Relaxed structures from a DFT study of interstitial N in B4C (Cm)

They can include metastable forms and reference structures, such as a clean host or a free molecule. Learned potentials proposed many of the starting structures, and made any amorphous part.

A periodic cell (B96C24N, charge -1), relaxed in DD-RSH-CAM:
121
Lattice="-4.8622 0 8.8409 -8.7521 -5.594 -0.0004 8.7521 -5.594 0.0004" pbc="T T T"
B 8.613 -5.535 0.003
B -4.395 -2.835 0.004
B 0.778 -9.696 0.518
B -3.37 -7.04 0.494
B 0.872 -7 0.513
B 5.214 -7.002 0.532
B -3.516 -4.277 0.534
B 5.359 -4.334 0.523
B 0.884 -4.095 0.507
B 0.568 -1.413 0.53
N -5.914 -7.347 0.805
B 2.374 -6.497 1.333
B -6.736 -6.352 1.268
B 2.417 -4.702 1.318
B -6.469 -4.646 1.331
B -1.951 -9.298 1.361
B -4.701 -7.719 1.362
B -1.922 -7.516 1.352
B 3.78 -7.509 1.436
B -0.542 -6.488 1.442
B -0.557 -4.67 1.43
B 3.95 -3.85 1.421
B -4.983 -3.732 1.433
B -2.01 -3.712 1.354
B -2.064 -1.91 1.362
B -0.612 -10.236 1.467
B -0.725 -0.839 1.466
B 0.891 -9.726 2.284
B -3.384 -7.015 2.252
B 0.955 -6.997 2.268
B -3.452 -4.256 2.278
B 5.406 -4.299 2.277
B 0.966 -4.147 2.256
B -3.469 -1.414 2.292
B 0.769 -1.368 2.29
B -2.521 -8.428 2.803
B -7.013 -5.57 2.784
B 1.836 -5.582 2.778
B -2.583 -2.825 2.807
B -4.291 -8.474 2.89
B -8.805 -5.561 2.945
B 0.041 -5.581 2.904
B -4.38 -2.828 2.915
C 1.069 -8.357 3.104
C -3.303 -5.642 3.092
C 5.481 -5.645 3.123
C 1.053 -2.767 3.077
B -4.658 -5.612 3.547
B -0.271 -8.4 3.579
B 4.126 -5.608 3.571
B -0.286 -2.792 3.571
C -6.008 -5.594 4.039
C -1.6 -8.42 4.106
C 2.78 -5.601 4.07
C -1.623 -2.81 4.091
C -5.067 -8.41 4.362
C -9.483 -5.59 4.436
B -2.426 -5.61 4.417
C -0.695 -5.602 4.394
B -6.819 -2.802 4.426
C -5.095 -2.813 4.4
B 1.936 -2.783 4.392
B -2.431 -0.038 4.456
B -5.935 -6.955 4.913
B -1.555 -7.046 4.944
B 2.812 -6.964 4.945
B -5.943 -4.242 4.942
B 2.815 -4.23 4.915
B -1.572 -9.773 4.975
B -1.558 -4.17 4.957
B -1.571 -1.467 4.989
B -4.427 -9.297 5.74
B -4.419 -7.496 5.726
B -7.375 -7.48 5.846
B -8.826 -6.515 5.796
B -2.998 -6.51 5.843
B -0.056 -6.507 5.765
B -8.824 -4.715 5.797
B -0.059 -4.703 5.771
B -4.427 -3.711 5.768
B 1.375 -3.698 5.833
B -4.43 -1.916 5.764
B -3.015 -10.3 5.857
B 1.372 -7.492 5.858
B -3 -4.694 5.851
B -7.388 -3.714 5.867
B -3.012 -0.936 5.883
B -1.512 -9.789 6.721
B -5.848 -6.963 6.666
B -1.492 -7.032 6.692
B 2.896 -6.976 6.69
B -5.857 -4.22 6.698
B -1.501 -4.167 6.719
B 2.894 -4.213 6.652
B -1.499 -1.484 6.757
B -4.97 -8.38 7.171
B -0.623 -5.611 7.211
B -4.938 -2.796 7.228
B -6.73 -8.407 7.298
B -9.394 -5.628 7.25
B -2.412 -5.593 7.318
B -6.77 -2.805 7.337
B -11.226 -5.6 7.355
C -1.375 -8.406 7.528
C -5.726 -5.6 7.514
C 2.974 -5.569 7.471
C -1.34 -2.868 7.574
B 1.639 -5.647 7.938
B -2.721 -8.386 8.003
B -7.074 -5.613 7.987
C -4.07 -8.352 8.491
C 0.334 -5.676 8.497
C -8.408 -5.642 8.514
C -4.031 -2.713 8.519
B -2.493 -2.491 8.514
B -0.28 -2.929 8.747
C -7.387 -8.453 8.795
B -4.851 -5.565 8.839
C -3.13 -5.576 8.803
C -12.071 -5.48 8.8
C -7.525 -2.827 8.827

A periodic cell (B96C24N, charge -3), relaxed in DD-RSH-CAM:
121
Lattice="-4.8622 0 8.8409 -8.7521 -5.594 -0.0004 8.7521 -5.594 0.0004" pbc="T T T"
B 4.355 -2.821 0.031
B 0.938 -9.693 0.51
B -3.522 -7.012 0.531
B 0.9 -7.044 0.484
B 0.86 -4.193 0.509
B 5.247 -4.231 0.537
B 0.859 -1.385 0.529
B 5.257 -6.844 0.578
B -3.644 -4.388 0.574
B -1.885 -3.872 1.135
B -2.01 -7.504 1.345
B -6.37 -6.475 1.342
B 2.389 -6.502 1.303
B -6.349 -4.658 1.339
B 2.37 -4.703 1.339
B -1.965 -1.393 1.317
B -0.494 -10.132 1.424
B -1.998 -9.271 1.351
B 3.83 -7.471 1.408
B -0.545 -6.575 1.401
B -0.553 -4.846 1.393
B -4.954 -3.675 1.447
B -4.955 -7.496 1.457
B 3.801 -3.713 1.462
B -0.511 -0.636 1.451
N -1.516 -2.671 1.893
B 0.967 -7.027 2.245
B -3.433 -9.795 2.3
B 0.995 -9.709 2.273
B -7.794 -6.983 2.265
B -3.435 -6.979 2.29
B 5.224 -6.867 2.338
B -3.461 -4.255 2.278
B 0.934 -4.173 2.25
B -2.56 -8.386 2.81
B -6.91 -5.57 2.786
B 1.814 -5.597 2.78
B -4.372 -8.392 2.932
B 0.034 -5.623 2.893
B -8.68 -5.522 2.929
B -4.318 -2.785 2.895
B -2.615 -2.751 2.963
C 1.127 -8.36 3.098
C -3.272 -5.62 3.126
B -0.571 -2.757 3.098
C 0.951 -2.782 3.062
C 5.455 -5.504 3.19
B -4.625 -5.599 3.533
B 4.097 -5.619 3.543
B -0.228 -8.38 3.563
C -1.572 -8.392 4.08
C -5.96 -5.614 4.059
C 2.754 -5.595 4.072
C -1.634 -2.801 4.188
C -5.129 -8.401 4.405
C -9.432 -5.579 4.421
B -2.401 -5.608 4.433
C -0.682 -5.6 4.405
B -6.75 -2.793 4.4
C -5.03 -2.782 4.381
B 1.824 -2.804 4.403
B -11.153 -5.572 4.459
B -5.974 -6.972 4.945
B -5.868 -4.239 4.889
B 2.778 -4.237 4.949
B -1.527 -9.74 4.974
B -1.53 -7.036 4.958
B 2.833 -6.942 4.958
B -1.536 -4.154 4.973
B -1.541 -1.442 4.977
B -4.374 -3.697 5.731
B -4.47 -9.306 5.79
B -4.472 -7.501 5.778
B 1.402 -7.511 5.848
B -8.799 -6.496 5.79
B -0.027 -6.506 5.786
B -8.764 -4.704 5.782
B -2.973 -4.706 5.849
B -0.043 -4.712 5.78
B -7.307 -3.729 5.774
B -4.407 -1.878 5.768
B -2.992 -10.254 5.876
B -7.405 -7.492 5.862
B -2.999 -6.527 5.858
B 1.348 -3.713 5.865
B -2.982 -0.881 5.873
B -5.768 -4.265 6.607
B -1.46 -7.026 6.708
B -5.925 -6.948 6.723
B 2.822 -4.267 6.741
B -10.206 -4.161 6.719
B -1.481 -4.188 6.707
B -5.855 -1.381 6.729
B -1.483 -1.413 6.716
B -5.021 -8.398 7.213
B -0.59 -5.588 7.238
B -6.73 -2.905 7.232
B -4.958 -2.813 7.178
B -6.812 -8.4 7.341
B -11.139 -5.572 7.336
B -9.346 -5.607 7.253
B -2.397 -5.611 7.319
C -1.277 -8.389 7.546
C -5.848 -5.567 7.513
C -1.374 -2.805 7.539
C 2.925 -5.627 7.609
B -2.628 -8.384 7.997
B -2.719 -2.793 8.02
B -7.202 -5.078 8.122
C -3.993 -8.376 8.445
B 1.687 -6.011 8.459
C 0.276 -5.542 8.538
C -7.375 -3.545 8.525
C -4.063 -2.786 8.52
C -8.49 -5.715 8.577
B -4.812 -11.112 8.812
C -7.525 -8.4 8.835
C -11.861 -5.557 8.813
B -4.883 -5.636 8.777
C -3.135 -5.605 8.79
B -9.05 -2.845 8.81

A periodic cell (B96C24N, charge -2, net moment 1 μB), relaxed in DD-RSH-CAM:
121
Lattice="-4.8622 0 8.8409 -8.7521 -5.594 -0.0004 8.7521 -5.594 0.0004" pbc="T T T"
B -0.017 -5.582 0.008
B 0.92 -9.715 0.507
B -3.456 -7.006 0.496
B 0.862 -7.011 0.52
B 5.171 -6.961 0.55
B -3.595 -4.315 0.521
B 5.257 -4.294 0.517
B 0.85 -4.129 0.539
B 1.065 -1.358 0.492
B -1.962 -9.35 1.331
B -1.968 -7.534 1.326
B 2.348 -6.482 1.333
B -6.204 -6.431 1.323
B -6.32 -4.66 1.293
B 2.362 -4.679 1.34
B -0.466 -10.246 1.44
B -4.872 -7.494 1.41
B 3.723 -7.514 1.426
B -0.568 -6.505 1.438
B -0.617 -4.696 1.449
B -2.155 -3.858 1.371
B -4.998 -3.711 1.412
B 3.817 -3.718 1.421
B -2.254 -2.122 1.41
B -0.205 -0.771 1.483
N -0.985 -1.841 1.879
B 1.059 -9.705 2.271
B -7.518 -6.958 2.258
B -3.391 -7.017 2.252
B 0.944 -6.984 2.278
B 5.185 -7.042 2.3
B -3.563 -4.307 2.283
B 5.327 -4.264 2.26
B 0.933 -4.105 2.285
B -2.53 -8.433 2.773
B 1.811 -5.561 2.79
B -6.779 -5.523 2.779
B -4.334 -8.418 2.892
B 0.021 -5.57 2.913
B -8.543 -5.501 2.913
B -2.758 -2.922 2.884
B -4.467 -2.85 2.931
B -0.503 -2.535 3.047
C 1.117 -8.346 3.105
C -3.29 -5.679 3.091
C 5.444 -5.644 3.087
C 1.037 -2.706 3.078
B -0.24 -8.391 3.548
B -4.614 -5.609 3.586
B 4.107 -5.623 3.583
C -1.641 -2.876 4.022
C -1.58 -8.407 4.061
C -5.932 -5.565 4.129
C 2.761 -5.598 4.082
C -5.088 -8.395 4.376
C -9.389 -5.609 4.356
B -2.424 -5.615 4.413
C -0.699 -5.603 4.398
C -5.127 -2.808 4.429
B 1.876 -2.793 4.398
B -2.396 -0.038 4.379
B 1.93 -8.375 4.461
B -1.527 -9.78 4.905
B -5.936 -6.964 4.935
B -1.556 -7.045 4.938
B -1.542 -4.163 4.914
B 2.809 -4.227 4.934
B -1.555 -1.508 4.877
B 2.799 -6.943 4.982
B -5.938 -4.221 4.98
B -4.427 -9.306 5.745
B -4.427 -7.51 5.744
B -8.796 -6.528 5.721
B -8.783 -4.722 5.74
B -2.977 -10.292 5.809
B -7.371 -7.491 5.844
B -3.006 -6.512 5.846
B -0.058 -6.505 5.775
B -3 -4.693 5.838
B -0.047 -4.712 5.759
B -4.431 -3.691 5.786
B 1.371 -3.715 5.849
B -4.437 -1.894 5.777
B -2.984 -0.92 5.822
B 1.366 -7.477 5.893
B -7.381 -3.704 5.876
B -1.462 -9.781 6.65
B -1.474 -1.45 6.644
B -5.854 -6.978 6.682
B -1.492 -7.029 6.685
B 2.881 -6.945 6.744
B -5.861 -4.213 6.72
B -1.484 -4.188 6.676
B 2.893 -4.247 6.694
B -4.979 -8.402 7.194
B -9.349 -5.629 7.163
B -0.609 -5.607 7.213
B -4.984 -2.776 7.24
B -6.767 -8.414 7.309
B -11.113 -5.585 7.281
B -2.415 -5.6 7.317
B -6.797 -2.81 7.368
C -1.359 -8.42 7.489
C -5.739 -5.602 7.521
C -1.336 -2.81 7.502
C 3.019 -5.578 7.558
B -2.698 -8.383 7.975
B -7.09 -5.608 7.98
B -2.677 -2.805 7.988
B 1.772 -5.692 8.366
C -4.032 -8.359 8.488
C -8.437 -5.644 8.472
C 0.304 -5.64 8.498
C -4.007 -2.765 8.515
C -7.479 -8.433 8.797
B -13.51 -5.574 8.809
C -11.769 -5.551 8.775
C -3.154 -5.579 8.813
C -7.584 -2.895 8.839
B -9.273 -2.828 8.831
B -0.454 -2.836 8.822
